Relaxed structures: amorphous SiO2/HfO2 with an oxide layer of 50% La and 50% Yb

Each slab has the added oxide between SiO2 below and HfO2 above. Learned potentials melted, quenched and relaxed it. DFT then relaxed only its middle, for up to 12 steps.

A slab (Hf24La4O108Si24Yb4), relaxed in r2SCAN:
164
Lattice="10.5 0 0 0 10.5 0 0 0 29" pbc="T T F"
O 1.267 0.123 5.094
O 0.49 7.967 5.199
O 6.557 0.323 5.289
O 2.345 2.781 5.266
O 9.202 10.196 5.335
O 3.813 0.568 5.406
O 9.549 5.747 5.587
Si 2.338 1.19 5.724
O 5.148 8.707 5.695
Si 0.176 9.542 5.666
O 1.743 5.409 5.752
O 7.135 4.186 5.912
O 4.388 4.452 5.979
Si 0.481 6.482 5.985
O 7.004 6.656 6.008
Si 5.132 10.328 5.952
Si 2.765 4.144 6.121
Si 7.849 10.387 6.22
Si 8.097 5.47 6.288
Si 6.256 7.944 6.627
Si 5.749 4.013 6.803
O 7.51 8.94 6.89
O 1.971 1.234 7.307
O 0.181 9.492 7.281
O 5.652 2.505 7.357
O 7.8 0.941 7.481
O 5.297 0.058 7.577
O 0.517 6.892 7.559
O 2.685 3.723 7.692
O 8.501 5.274 7.863
O 5.387 7.601 7.957
Si 6.307 1.23 8.129
O 5.978 4.854 8.193
Si 0.326 8.301 8.349
Si 2.272 2.344 8.437
O 1.993 8.27 8.771
Si 7.309 5.185 9.032
O 3.331 1.727 9.526
O 1.237 3.075 9.523
O 1.928 5.725 9.509
Si 5.639 7.55 9.543
O 6.312 1.084 9.74
O 6.893 6.534 9.832
Si 2.564 7.181 9.823
O 10.191 8.671 9.78
O 7.534 4.017 10.097
O 4.154 7.146 10.107
O 6.163 8.957 10.076
Si 1.297 4.486 10.367
O 1.814 10.352 10.411
Si 5.96 10.368 10.837
Si 3.038 0.827 10.87
O 10.239 4.671 10.857
Si 0.843 9.152 10.907
O 8.694 1.87 11.106
O 1.79 7.784 11.2
O 4.369 10.445 11.175
Si 7.683 3.038 11.349
O 2.081 4.686 11.793
O 6.296 2.735 12.16
O 0.143 9.596 12.236
O 6.856 10.367 12.158
O 2.715 1.473 12.32
Yb 8.914 0.304 12.477
Si 10.072 4.482 12.473
O 8.419 4.003 12.624
O 0.254 3.203 13.18
O 10.194 5.885 13.228
Yb 1.743 6.682 13.202
Yb 2.393 3.319 13.439
O 4.367 4.026 13.462
O 3.618 7.617 13.466
Si 5.562 3.027 13.595
O 8.294 1.7 14.08
Si 8.242 3.287 14.19
O 8.66 9.474 14.179
La 2.782 9.976 14.189
O 5.238 1.684 14.511
O 6.727 3.816 14.545
O 6.173 6.847 14.541
O 1.943 5.232 14.721
Si 4.681 7.475 14.676
O 1.02 8.144 14.677
O 0.846 0.456 14.906
O 4.843 9.043 15.088
La 6.805 10.214 15.169
O 9.217 3.905 15.256
Hf 10.111 9.409 15.473
O 2.667 2.928 15.687
La 10.121 6.079 15.73
O 4.112 6.479 15.871
La 0.16 2.265 16.031
Hf 6.208 5.499 16.038
O 3.404 0.337 16.413
Hf 2.945 4.87 16.445
O 8.932 0.362 16.535
Hf 4.452 2.069 16.495
O 4.869 4.036 16.53
O 8.036 5.75 16.626
O 9.233 8.066 16.552
O 1.035 4.908 17.276
O 6.188 1.464 17.584
O 1.325 9.247 17.826
O 1.208 1.699 17.949
O 5.992 6.198 17.892
O 6.684 9.159 17.867
Yb 8.02 7.317 18.197
Hf 2.586 0.25 18.251
Hf 7.97 0.308 18.319
O 3.747 2.202 18.376
O 3.213 5.289 18.573
O 10.112 6.792 18.808
O 9.015 1.936 18.92
O 9.036 9.355 19.139
Hf 1.238 5.557 19.218
Hf 5.359 1.899 19.522
Hf 5.021 5.747 19.512
Hf 0.355 8.677 19.46
O 4.175 10.469 19.458
O 4.223 7.543 19.604
Hf 5.516 8.936 19.595
Hf 0.278 1.991 19.657
O 5.938 3.77 19.846
O 1.282 0.214 20.046
O 6.718 0.361 20.044
O 1.181 3.736 20.044
O 1.67 7.283 20.133
O 6.792 7.292 20.084
O 0.222 2.009 21.7
O 5.468 2.015 21.706
O 0.213 5.513 21.704
O 5.465 5.509 21.691
O 0.215 9.004 21.706
O 5.468 9.005 21.699
O 2.746 2.007 21.899
O 7.995 2.011 21.894
O 2.74 5.509 21.892
O 7.993 5.512 21.903
O 2.743 9.007 21.894
O 7.994 9.012 21.907
Hf 1.631 0.258 22.185
Hf 6.882 0.262 22.19
Hf 1.63 3.758 22.183
Hf 6.879 3.762 22.184
Hf 1.625 7.258 22.188
Hf 6.881 7.26 22.184
Hf 4.214 2.009 23.288
Hf 9.465 2.011 23.283
Hf 4.216 5.508 23.276
Hf 9.464 5.51 23.291
Hf 4.214 9.006 23.281
Hf 9.466 9.01 23.293
O 0.259 0.26 23.656
O 3.068 0.257 23.712
O 5.507 0.258 23.657
O 8.319 0.267 23.718
O 0.259 3.762 23.656
O 3.068 3.76 23.709
O 5.508 3.765 23.656
O 8.317 3.759 23.713
O 0.258 7.261 23.666
O 3.067 7.258 23.708
O 5.507 7.255 23.652
O 8.316 7.261 23.718

A slab (Hf24La4O108Si24Yb4), relaxed in r2SCAN:
164
Lattice="10.5 0 0 0 10.5 0 0 0 30" pbc="T T F"
O 7.506 3.908 5.492
O 5.923 6.235 5.682
O 10.264 2.8 5.769
Si 8.931 3.667 6.278
O 4.933 3.802 6.325
Si 6.281 4.722 6.253
O 3.517 6.931 6.311
O 5.306 8.948 6.324
O 1.143 0.468 6.4
O 2.437 2.69 6.406
Si 5.055 7.336 6.547
O 4.754 1.205 6.617
O 9.44 5.187 6.588
Si 0.943 2.064 6.685
O 1.452 8.335 6.806
Si 3.985 2.627 6.954
O 1.377 5.684 7.131
Si 2.263 7.018 7.314
Si 4.836 10.209 7.282
Si 1.723 9.815 7.384
O 8.547 2.899 7.661
O 6.855 5.044 7.742
O 3.308 9.922 7.71
Si 10.419 5.594 7.809
O 5.298 7.05 8.135
O 0.447 2.175 8.255
O 3.798 2.827 8.559
O 10.167 6.987 8.586
O 5.816 10.239 8.588
Si 6.586 6.3 8.727
Si 9.658 3 8.84
O 7.691 7.498 8.792
O 1.031 9.946 8.806
O 2.628 7.058 8.894
O 10.247 4.505 8.992
Si 0.307 8.445 9.17
O 9.383 9.227 9.38
Si 8.117 8.49 9.998
Si 5.852 0.025 10.136
Si 4.268 2.596 10.117
O 9.215 2.312 10.213
O 6.32 5.919 10.249
O 5.59 1.626 10.279
O 4.538 4.077 10.626
O 7.207 9.756 10.582
O 0.803 8.383 10.798
O 4.758 9.79 11.123
O 3.247 1.99 11.265
Si 5.484 5.132 11.358
O 8.457 7.726 11.388
Si 9.421 1.766 11.712
O 9.647 0.083 11.781
Si 0.471 9.634 11.867
O 1.702 0.117 11.955
O 4.412 6.142 12.14
O 7.961 1.971 12.402
O 6.504 4.531 12.396
Yb 1.547 6.952 12.389
Si 2.732 1.192 12.573
O 0.014 2.497 12.577
Si 4.988 9.804 12.719
O 6.37 0.049 13.122
O 0.325 8.633 13.153
O 5.3 8.335 13.346
La 8.273 8.709 13.285
O 3.768 0.118 13.356
O 0.407 5.658 13.464
Si 4.558 6.871 13.592
Si 7.291 1.279 13.672
O 2.328 2.017 13.897
O 2.992 7.134 13.987
Yb 7.167 4.553 14.298
O 6.441 2.424 14.432
O 8.356 6.62 14.426
Yb 0.621 3.229 14.474
O 8.371 0.48 14.572
Si 9.833 5.896 14.713
O 5.465 6.094 14.667
O 9.294 4.349 14.879
O 0.085 6.691 15.867
La 2.501 0.438 16.041
O 4.705 0.632 16.218
O 0.324 1.954 16.223
O 1.551 4.273 16.202
Hf 5.766 2.226 16.361
O 6.894 4.338 16.435
La 2.293 6.482 16.373
Yb 9.161 0.434 16.591
La 6.846 6.918 16.586
O 0.567 9.704 16.765
O 4.167 7.962 16.912
O 8.031 9.014 17.02
O 7.455 1.887 17.268
O 4.504 3.278 17.399
Hf 1.035 3.179 17.804
O 2.35 1.767 18.003
O 8.437 5.77 18.208
Hf 7.704 3.88 18.271
O 9.596 3.179 18.517
O 2.691 9.907 18.537
O 1.737 7.34 18.625
O 6.237 7.716 18.6
Hf 4.451 8.893 18.598
Hf 0.739 9.166 18.645
O 9.466 0.168 18.722
O 2.74 4.58 18.658
O 6.023 10.241 18.702
O 5.765 4.797 18.802
Si 4.305 3.908 18.931
Hf 7.84 9.077 19.053
O 9.69 8.07 19.222
O 4.366 2.46 19.795
Hf 2.507 1.021 19.93
O 7.518 2.439 19.867
O 0.87 2.293 19.996
Hf 2.484 6.119 20.036
Hf 9.242 6.298 20.027
O 4.144 7.442 19.989
Hf 5.978 1.12 20.138
Hf 9.448 1.62 20.069
Hf 5.995 6.352 20.128
O 4.195 4.962 20.541
O 7.7 5.022 20.546
O 0.615 5.427 20.461
O 7.662 7.573 20.501
O 0.931 10.215 20.456
O 4.233 10.433 20.564
O 7.728 10.466 20.601
O 2.465 1.03 22.179
O 5.966 1.034 22.179
O 9.466 1.029 22.18
O 2.464 6.278 22.163
O 5.962 6.282 22.163
O 9.468 6.278 22.166
O 2.465 3.748 22.364
O 9.469 3.748 22.362
O 5.967 3.753 22.366
O 2.465 9.003 22.371
O 5.967 9.007 22.374
O 9.465 9.002 22.37
Hf 0.717 4.865 22.645
Hf 4.215 4.864 22.645
Hf 7.719 4.864 22.643
Hf 0.715 10.117 22.662
Hf 4.215 10.117 22.661
Hf 7.717 10.118 22.664
Hf 2.466 2.28 23.762
Hf 5.967 2.282 23.761
Hf 9.468 2.282 23.761
Hf 2.464 7.524 23.752
Hf 5.965 7.524 23.752
Hf 9.465 7.526 23.754
O 0.719 0.983 24.138
O 4.217 0.982 24.137
O 7.717 0.985 24.138
O 0.719 6.228 24.122
O 4.214 6.227 24.12
O 7.714 6.23 24.116
O 0.716 3.427 24.18
O 4.215 3.425 24.178
O 7.719 3.427 24.176
O 0.713 8.67 24.184
O 4.214 8.668 24.182
O 7.716 8.67 24.185

A slab (Hf24La4O108Si24Yb4), relaxed in r2SCAN:
164
Lattice="10.5 0 0 0 10.5 0 0 0 29" pbc="T T F"
O 0.204 5.249 5.156
O 2.096 7.242 5.289
O 9.776 2.42 5.411
O 10 7.893 5.512
O 7.37 8.236 5.495
O 7.091 1.838 5.557
O 4.869 7.239 5.625
O 8.949 10.359 5.62
Si 0.604 6.722 5.777
Si 8.625 1.405 6.043
Si 10.411 3.842 5.993
Si 3.409 7.758 6.134
Si 8.78 8.806 6.093
O 4.255 3.054 6.161
O 3.461 9.398 6.159
Si 6.324 7.329 6.347
Si 5.748 2.313 6.444
O 7.015 5.874 6.536
O 1.421 3.504 6.576
O 9.135 4.276 6.906
O 5.224 0.851 6.965
Si 2.862 2.906 7.083
Si 3.783 0.12 7.19
O 2.651 1.291 7.152
O 6.499 3.457 7.316
Si 7.624 4.631 7.36
O 0.657 6.54 7.394
O 3.221 7.095 7.612
O 8.755 1.414 7.686
O 8.639 8.682 7.742
O 6.136 8.044 7.811
Si 1.826 6.92 8.435
O 3.176 3.6 8.541
Si 7.291 8.768 8.701
O 3.758 9.966 8.651
O 7.843 4.937 8.924
O 7.026 10.352 8.948
Si 8.185 1.048 9.147
O 1.7 8.372 9.151
O 1.603 5.796 9.58
O 7.58 2.496 9.725
Si 3.105 8.96 9.758
Si 8.43 3.954 10.046
O 10.057 4.056 10.029
O 4.121 7.716 10.043
Si 3.558 3.672 10.11
O 7.475 8.061 10.109
O 4.491 5.01 10.225
O 9.331 0.843 10.27
Si 0.916 4.776 10.651
O 4.32 2.461 10.856
O 2.113 3.689 10.898
Si 4.386 6.439 11.014
O 2.768 9.608 11.182
O 7.847 4.206 11.516
Yb 6.32 2.51 11.704
O 5.844 6.722 11.677
Si 7.087 7.765 11.658
Si 9.409 1.104 11.931
O 3.161 6.217 12.019
O 0.522 5.451 12.074
O 8.446 7.232 12.348
O 6.702 9.153 12.421
O 10.127 10.294 12.44
O 7.926 1.418 12.475
O 10.319 2.396 12.497
Si 2.74 9.398 12.813
O 5.306 0.925 12.997
Yb 3.323 2.136 13.114
Yb 8.892 5.263 13.097
O 5.301 3.581 13.292
O 4.254 8.988 13.288
O 2.355 0.341 13.364
O 1.798 8.143 13.36
Si 5.619 9.857 13.426
Hf 1.989 6.059 13.601
La 9.852 8.619 13.723
O 1.812 3.603 13.799
O 7.029 5.522 13.93
Si 0.356 2.869 13.977
Si 5.588 4.938 14.178
O 4.277 5.97 14.274
O 10.471 6.439 14.394
O 9.844 3.965 14.644
O 6.165 9.938 14.949
O 0.383 1.665 15.086
O 3.758 1.985 15.247
La 5.957 1.905 15.29
O 5.508 4.429 15.747
O 2.11 5.74 15.708
O 9.042 9.523 15.706
Hf 10.355 5.448 16.156
Hf 4.144 5.863 16.319
Hf 9.609 0.742 16.356
O 8.05 1.949 16.465
O 8.499 5.607 16.575
La 2.363 2.244 17.002
La 7.043 9.017 17.136
O 5.724 6.867 17.454
O 3.484 4.402 17.591
O 5.863 0.508 17.744
O 0.612 0.711 17.661
O 0.656 4.101 17.672
O 0.361 6.79 17.705
O 3.281 7.137 17.699
O 6.532 3.708 18.127
O 8.615 0.099 18.234
Hf 7.283 5.634 18.186
Hf 7.283 1.863 18.428
Hf 2.072 5.726 18.364
O 8.183 7.57 18.552
O 3.657 1.869 18.865
Hf 10.223 0.454 19.447
Yb 4.706 3.819 19.422
O 8.844 5.257 19.411
Hf 9.878 7.218 19.426
Hf 4.577 7.421 19.43
O 3.509 9.145 19.427
Hf 4.666 0.213 19.489
O 8.925 2.26 19.463
Hf 10.198 3.783 19.53
O 3.426 5.728 19.829
O 0.264 9.043 19.826
O 6.007 9.037 19.829
O 6.04 5.725 19.88
O 6.042 1.931 20.009
O 0.878 2.114 19.967
O 0.783 5.593 19.975
O 4.84 0.33 21.581
O 10.092 0.331 21.579
O 4.84 3.83 21.582
O 10.091 3.829 21.577
O 4.841 7.329 21.578
O 10.09 7.335 21.578
O 2.12 0.334 21.774
O 7.37 0.327 21.779
O 2.119 3.833 21.776
O 7.367 3.826 21.776
O 2.119 7.335 21.771
O 7.369 7.331 21.777
Hf 1.005 2.083 22.062
Hf 6.254 2.077 22.065
Hf 1.005 5.584 22.059
Hf 6.255 5.579 22.064
Hf 1.002 9.084 22.06
Hf 6.254 9.079 22.065
Hf 3.588 0.331 23.165
Hf 8.842 0.329 23.167
Hf 3.591 3.832 23.167
Hf 8.842 3.828 23.163
Hf 3.588 7.332 23.162
Hf 8.841 7.332 23.165
O 4.885 2.079 23.539
O 10.136 2.083 23.535
O 4.887 5.583 23.538
O 10.137 5.584 23.532
O 4.879 9.079 23.533
O 10.133 9.084 23.535
O 2.443 2.083 23.591
O 7.695 2.08 23.592
O 2.445 5.584 23.586
O 7.697 5.578 23.587
O 2.438 9.084 23.59
O 7.69 9.08 23.598

A slab (Hf24La4O108Si24Yb4), relaxed in r2SCAN:
164
Lattice="10.5 0 0 0 10.5 0 0 0 29" pbc="T T F"
O 7.592 0.254 5.128
O 5.003 0.852 5.118
O 8.409 8.034 5.133
O 2.281 0.068 5.404
O 10.147 10.115 5.354
O 7.334 5.437 5.505
O 4.732 4.597 5.568
O 6.743 2.852 5.674
Si 8.635 9.6 5.655
Si 6.46 1.243 5.788
O 2.041 4.934 5.842
Si 3.574 0.929 5.917
O 3.147 2.494 5.871
O 9.927 5.965 5.938
Si 8.407 6.592 5.964
Si 6.264 4.363 6.123
Si 3.355 4.049 6.256
Si 0.918 10.482 6.303
Si 0.693 5.272 6.709
O 0.814 1.424 7.025
O 8.428 9.501 7.265
O 3.861 0.274 7.392
O 6.341 0.931 7.381
O 0.218 3.897 7.374
O 7.872 6.981 7.456
O 0.94 9.397 7.507
O 5.873 8.886 7.572
O 6.105 4.55 7.755
O 3.555 4.084 7.882
O 1.153 6.205 7.937
Si 7.405 8.448 7.96
Si 5.293 10.36 8.033
Si 0.314 2.493 8.115
O 9.287 2.164 8.508
Si 4.897 4.13 8.796
Si 0.67 9.129 9.073
O 1.406 2.587 9.3
Si 0.505 6.178 9.418
O 10.452 7.708 9.448
O 9.886 4.97 9.628
O 7.529 8.305 9.561
O 5.164 10.426 9.614
O 5.344 2.88 9.723
Si 9.25 3.417 9.847
O 4.301 5.239 9.845
O 10.364 10.345 9.89
O 1.975 9.319 10.129
O 7.771 3.558 10.38
O 1.724 6.052 10.504
Si 1.346 2.679 10.921
Si 3.086 5.264 10.931
Si 6.37 2.989 11.003
O 10.201 2.896 11.124
Si 7.328 7.878 11.109
Si 1.013 10.271 11.09
O 2.488 3.769 11.34
O 6.693 6.378 11.34
O 1.682 1.196 11.538
Yb 5.239 0.01 11.661
O 8.805 7.953 11.838
O 6.621 1.674 11.87
O 6.379 8.856 11.884
O 5.698 4.074 12.003
O 3.937 6.044 12.114
Si 5.603 5.66 12.319
O 0.473 9.449 12.378
O 8.595 0.047 12.799
Si 9.379 9.18 12.791
Yb 8.55 2.022 13.522
O 4.707 9.874 13.649
O 0.417 3.809 13.707
O 5.754 5.959 13.896
O 8.252 4.405 14.162
La 10.065 5.763 14.168
O 9.495 8.368 14.199
O 0.013 1.336 14.519
La 4.021 7.484 14.554
O 2.099 6.104 14.752
O 7.002 1.9 14.905
Si 0.416 2.825 14.994
Yb 5.968 0.082 15.101
O 7.262 8.942 15.595
O 1.874 2.706 15.737
La 6.737 4.096 15.659
Si 8.812 8.497 15.726
La 1.673 0.362 16.006
O 9.81 3.305 16.109
Yb 2.948 4.623 16.06
O 9.201 6.919 16.184
O 4.597 3.146 16.347
O 4.108 9.837 16.253
O 4.389 6.276 16.422
O 9.758 9.67 16.383
O 0.485 1.059 17.881
O 3.063 1.163 18.028
O 8.338 4.609 18.001
O 0.427 4.818 17.971
O 8.501 1.281 18.131
Hf 9.736 3.027 18.144
O 5.655 4.674 18.137
O 3.115 4.611 18.15
O 3.066 8.114 18.157
O 0.373 8.171 18.153
O 8.389 8.206 18.19
Hf 4.24 9.869 18.238
Hf 9.721 6.48 18.285
O 5.652 0.845 18.421
Hf 4.47 2.878 18.372
Hf 4.471 6.471 18.432
Hf 9.635 9.93 18.376
O 5.58 8.413 18.535
Hf 1.76 1.191 19.609
Hf 7.205 1.341 19.639
Hf 1.725 4.698 19.619
Hf 7.052 4.657 19.607
Hf 1.714 8.149 19.634
O 0.628 2.922 19.656
Hf 7.149 8.013 19.684
O 5.93 2.922 19.821
O 0.622 6.407 19.884
O 5.947 6.369 19.89
O 0.578 9.972 19.866
O 8.462 6.376 20.016
O 8.12 9.948 20.041
O 3.155 2.876 20.063
O 8.458 2.985 20.059
O 3.159 6.383 20.074
O 3.175 9.956 20.06
O 2.005 1.172 21.73
O 7.253 1.176 21.741
O 2.002 4.676 21.735
O 7.249 4.678 21.747
O 2 8.167 21.73
O 7.248 8.171 21.743
O 4.534 1.172 21.931
O 9.781 1.174 21.936
O 4.532 4.672 21.928
O 9.778 4.673 21.935
O 4.529 8.169 21.937
O 9.777 8.169 21.939
Hf 3.418 2.921 22.213
Hf 8.666 2.922 22.228
Hf 3.415 6.42 22.216
Hf 8.662 6.421 22.23
Hf 3.42 9.92 22.214
Hf 8.668 9.921 22.225
Hf 0.758 1.17 23.319
Hf 6.003 1.17 23.325
Hf 0.753 4.67 23.321
Hf 5.997 4.671 23.328
Hf 0.756 8.167 23.32
Hf 6.002 8.169 23.328
O 2.051 2.917 23.688
O 4.855 2.923 23.745
O 7.298 2.918 23.703
O 10.11 2.924 23.75
O 2.051 6.423 23.694
O 4.854 6.417 23.747
O 7.298 6.425 23.708
O 2.051 9.918 23.684
O 4.856 9.922 23.747
O 7.298 9.923 23.696
O 10.111 9.921 23.748
O 10.109 6.418 23.752

A slab (Hf24La4O108Si24Yb4), relaxed in r2SCAN:
164
Lattice="10.5 0 0 0 10.5 0 0 0 29" pbc="T T F"
O 1.678 7.81 5.067
O 2.26 10.498 5.3
O 1.025 2.388 5.509
O 9.948 6.637 5.532
O 1.518 5.007 5.565
O 4.038 8.484 5.719
O 7.526 5.428 5.838
Si 1.042 6.544 5.848
Si 2.509 8.99 5.825
Si 2.102 1.363 6.175
O 3.497 2.172 6.165
O 5.747 3.474 6.239
O 5.216 6.1 6.199
O 5.687 0.768 6.325
Si 0.705 3.779 6.284
O 9.637 4.157 6.258
Si 9.001 5.64 6.386
Si 6.244 4.941 6.685
Si 4.938 7.596 6.727
Si 4.978 2.168 6.779
O 6.199 8.6 7
O 1.365 6.654 7.447
O 2.074 9.091 7.378
Si 6.011 10.142 7.466
O 1.629 1.094 7.723
O 0.963 3.523 7.886
O 8.922 6.267 7.878
O 7.383 0.137 8.134
O 4.189 7.248 8.095
O 9.574 1.588 8.183
O 6.573 4.87 8.292
O 4.911 2.234 8.422
Si 1.471 7.997 8.373
Si 0.591 2.062 8.527
O 4.709 10.22 8.492
O 3.899 4.938 8.806
O 10.448 8.305 8.8
Si 8.236 1.189 9.002
Si 9.254 7.247 9.11
O 7.64 2.649 9.361
Si 4.353 3.472 9.406
Si 3.704 6.54 9.511
Si 6.954 4.075 9.645
O 8.053 8.169 9.64
O 2.262 7.465 9.665
Si 4.83 9.365 9.978
O 0.709 2.08 10.149
O 8.604 0.293 10.308
O 5.596 3.746 10.425
O 9.876 6.406 10.412
O 4.707 7.706 10.362
O 3.256 3.048 10.513
O 7.62 5.205 10.58
O 6.263 9.739 10.637
Si 7.836 9.398 10.736
O 3.715 10.092 10.882
O 3.385 5.735 11.031
O 9.559 3.804 11.228
Si 9.043 5.305 11.31
Si 0.354 2.855 11.552
Si 2.999 4.223 11.619
O 1.424 4.064 11.891
O 8.444 8.973 12.148
La 0.17 8.295 12.19
Si 3.58 9.854 12.486
Yb 4.521 6.688 12.719
O 9.007 5.965 12.789
O 2.242 9.024 12.792
O 0.071 2.025 12.864
O 3.803 4.308 13.003
O 4.743 8.885 13.141
O 3.524 0.824 13.188
O 6.477 6.535 13.534
Si 7.87 5.88 14.042
O 2.952 6.52 14.117
O 0.358 8.327 14.323
O 7.821 4.341 14.523
Si 3.39 1.061 14.812
La 6.402 8.929 14.833
Hf 2.83 4.609 14.884
La 9.86 2.877 14.973
O 3.434 2.645 15.083
Yb 2.536 8.35 15.144
O 0.915 4.449 15.159
O 8.364 6.877 15.236
O 2.144 0.264 15.448
O 4.812 0.464 15.447
O 8.454 9.639 15.527
La 5.984 3.004 15.595
O 4.732 4.978 15.641
O 7.897 1.745 15.791
Hf 9.768 8.225 15.912
O 4.632 7.804 15.998
O 1.337 7.278 16.451
O 10.127 1.871 17.232
Hf 4.86 6.226 17.151
O 2.661 4.607 17.327
Hf 8.354 0.675 17.357
O 6.639 4.583 17.543
O 2.868 9.49 17.542
O 10.036 9.712 17.525
O 6.691 9.812 17.511
Yb 4.686 0.235 17.607
O 9.625 7.149 17.606
O 9.86 4.644 17.667
Yb 1.377 0.624 17.76
O 6.002 1.932 17.788
Hf 1.079 5.839 17.773
O 6.506 7.112 17.859
O 3.287 1.756 18.045
Hf 8.166 5.871 18.174
O 3.572 6.763 18.523
O 8.269 2.026 18.994
Hf 9.999 3.111 19.047
Hf 2.839 3.397 19.043
Hf 6.543 3.266 19.112
Hf 2.801 8.43 19.192
Hf 9.967 8.5 19.203
Hf 6.703 8.645 19.174
O 1.178 2.129 19.313
O 1.098 7.264 19.25
O 4.769 9.47 19.542
O 4.713 4.134 19.569
O 1.194 4.612 19.58
O 8.247 7.279 19.617
O 1.18 9.777 19.636
O 8.291 9.831 19.603
O 8.2 4.515 19.663
O 2.966 3.329 21.277
O 6.468 3.329 21.278
O 9.969 3.33 21.28
O 2.968 8.579 21.266
O 6.465 8.581 21.266
O 9.968 8.584 21.264
O 2.967 0.605 21.46
O 6.467 0.605 21.464
O 9.967 0.61 21.462
O 2.968 5.853 21.471
O 6.469 5.853 21.47
O 9.968 5.856 21.46
Hf 1.217 9.99 21.748
Hf 4.716 9.989 21.746
Hf 8.217 9.992 21.747
Hf 1.217 4.738 21.761
Hf 4.718 4.739 21.762
Hf 8.218 4.738 21.762
Hf 9.968 7.326 22.847
Hf 2.968 2.071 22.856
Hf 6.467 2.071 22.858
Hf 9.968 2.072 22.86
Hf 2.968 7.327 22.853
Hf 6.469 7.328 22.852
O 1.219 3.364 23.233
O 4.716 3.364 23.231
O 8.216 3.364 23.234
O 1.216 8.617 23.218
O 4.716 8.618 23.22
O 8.214 8.617 23.216
O 1.217 0.922 23.279
O 4.716 0.922 23.276
O 8.217 0.922 23.28
O 1.213 6.177 23.282
O 4.718 6.177 23.285
O 8.221 6.178 23.282

A slab (Hf24La4O108Si24Yb4), relaxed in r2SCAN:
164
Lattice="10.5 0 0 0 10.5 0 0 0 29" pbc="T T F"
O 0.426 2.668 5.186
O 3.056 2.138 5.308
O 5.72 2.302 5.251
O 8.345 2.953 5.338
O 6.562 4.777 5.816
Si 6.883 3.196 5.946
Si 9.728 3.36 6.046
Si 4.426 1.811 6.099
Si 1.737 2.535 6.141
O 4.343 6.039 6.141
O 10.031 4.957 6.171
O 3.531 8.483 6.219
O 1.696 6.511 6.32
O 4.562 0.267 6.475
Si 3.181 6.99 6.721
O 1.871 3.975 6.91
Si 5.746 5.693 6.865
Si 0.891 5.282 7.011
O 1.403 1.349 7.218
Si 4.098 9.515 7.342
O 6.633 6.939 7.353
O 4.299 2.592 7.522
O 6.863 2.815 7.541
O 9.836 2.84 7.601
O 9.449 0.381 8.075
Si 0.095 1.511 8.173
O 5.412 4.876 8.227
O 5.341 8.984 8.231
Si 5.512 3.273 8.341
O 3.284 7.019 8.355
O 7.892 8.933 8.403
O 0.522 5.616 8.55
O 2.936 9.624 8.493
Si 6.588 8.017 8.557
Si 8.499 10.18 9.201
Si 2.747 8.246 9.356
O 7.262 0.617 9.735
O 0.571 1.775 9.7
O 1.208 7.888 9.686
O 5.574 2.692 9.825
Si 0.291 6.544 9.834
O 6.352 7.137 9.853
O 9.277 6.88 10.143
O 9.268 9.761 10.566
Si 6.335 1.526 10.658
O 3.53 8.544 10.743
Si 1.022 1.926 11.24
O 0.806 5.761 11.214
Si 6.152 6.427 11.268
O 2.648 1.945 11.351
O 6.597 4.868 11.443
O 5.114 0.775 11.454
O 4.61 6.431 11.672
O 7.184 2.342 11.802
O 0.449 3.274 11.928
O 0.275 0.766 12.083
Si 3.847 7.79 12.149
Si 9.698 10.064 12.115
Si 3.971 1.649 12.249
Yb 9.14 7.114 12.208
O 7.035 7.37 12.236
Si 6.387 3.62 12.462
Si 0.509 4.78 12.469
O 4.802 3.05 12.688
O 2.45 7.26 12.759
O 10.345 8.755 12.795
O 8.353 10.385 13.017
O 9.613 5.272 13.134
O 4.727 8.612 13.246
O 3.443 0.83 13.535
O 1.637 4.917 13.682
Yb 6.849 8.941 13.767
O 6.957 3.928 13.929
Si 2.472 6.303 14.09
O 8.378 7.564 14.356
O 4.027 6.072 14.453
O 0.99 1.582 14.659
La 8.822 1.795 14.688
Si 2.517 1.087 14.879
Yb 8.317 5.415 15.086
O 1.806 7.294 15.186
La 4.761 4.041 15.391
La 10.306 8.422 15.438
O 9.636 3.721 15.541
O 3.16 2.401 15.577
O 6.092 9.551 15.693
La 4.092 8.264 15.753
O 2.709 10.319 15.901
Yb 1.223 3.406 15.969
O 9.598 0.09 16.117
O 6.985 1.717 16.155
O 6.454 5.546 16.203
O 2.694 4.907 16.35
O 9.412 6.498 16.56
Hf 6.254 0.375 17.29
O 4.503 1.379 17.811
O 1.131 1.558 17.755
O 4.441 6.724 17.85
O 0.998 9.418 17.903
O 4.39 9.38 17.855
O 4.646 4.131 17.978
O 0.873 4.179 17.992
Hf 2.805 0.301 18.122
Hf 9.958 0.257 18.052
O 8.062 4.57 18.128
Hf 6.183 5.485 18.141
O 1.145 6.695 18.089
O 7.975 9.944 18.061
Hf 2.788 5.511 18.248
Hf 9.885 5.623 18.247
O 6.553 1.848 19.118
O 9.603 1.897 19.21
O 6.553 7.184 19.151
Hf 4.673 2.721 19.404
O 9.553 7.203 19.424
Hf 4.572 8.181 19.441
Hf 1.047 2.87 19.482
Hf 8.03 3.131 19.54
Hf 1.088 8.149 19.494
Hf 7.97 8.578 19.54
O 2.815 1.767 19.611
O 2.866 7.086 19.772
O 2.705 4.271 19.889
O 2.747 9.597 19.862
O 9.832 9.658 19.92
O 6.24 4.292 19.973
O 9.834 4.318 20.015
O 6.183 9.517 20.013
O 1.02 3.142 21.592
O 4.522 3.142 21.588
O 8.03 3.14 21.592
O 1.02 8.393 21.581
O 4.521 8.394 21.582
O 8.025 8.389 21.584
O 1.02 0.42 21.775
O 4.524 0.42 21.777
O 8.023 0.417 21.773
O 1.018 5.667 21.783
O 4.519 5.666 21.785
O 8.022 5.666 21.784
Hf 9.77 4.549 22.078
Hf 2.768 4.553 22.074
Hf 6.27 4.554 22.075
Hf 2.77 9.806 22.062
Hf 6.272 9.803 22.065
Hf 9.771 9.8 22.061
Hf 1.02 1.885 23.171
Hf 4.523 1.889 23.17
Hf 8.024 1.882 23.171
Hf 1.019 7.141 23.167
Hf 4.518 7.142 23.168
Hf 8.021 7.139 23.17
O 2.772 3.179 23.545
O 6.27 3.18 23.545
O 2.767 8.433 23.534
O 6.267 8.434 23.54
O 9.771 8.432 23.54
O 2.771 0.738 23.59
O 6.275 0.738 23.593
O 9.769 0.733 23.591
O 9.771 3.177 23.553
O 2.768 5.992 23.598
O 6.27 5.994 23.597
O 9.768 5.99 23.601
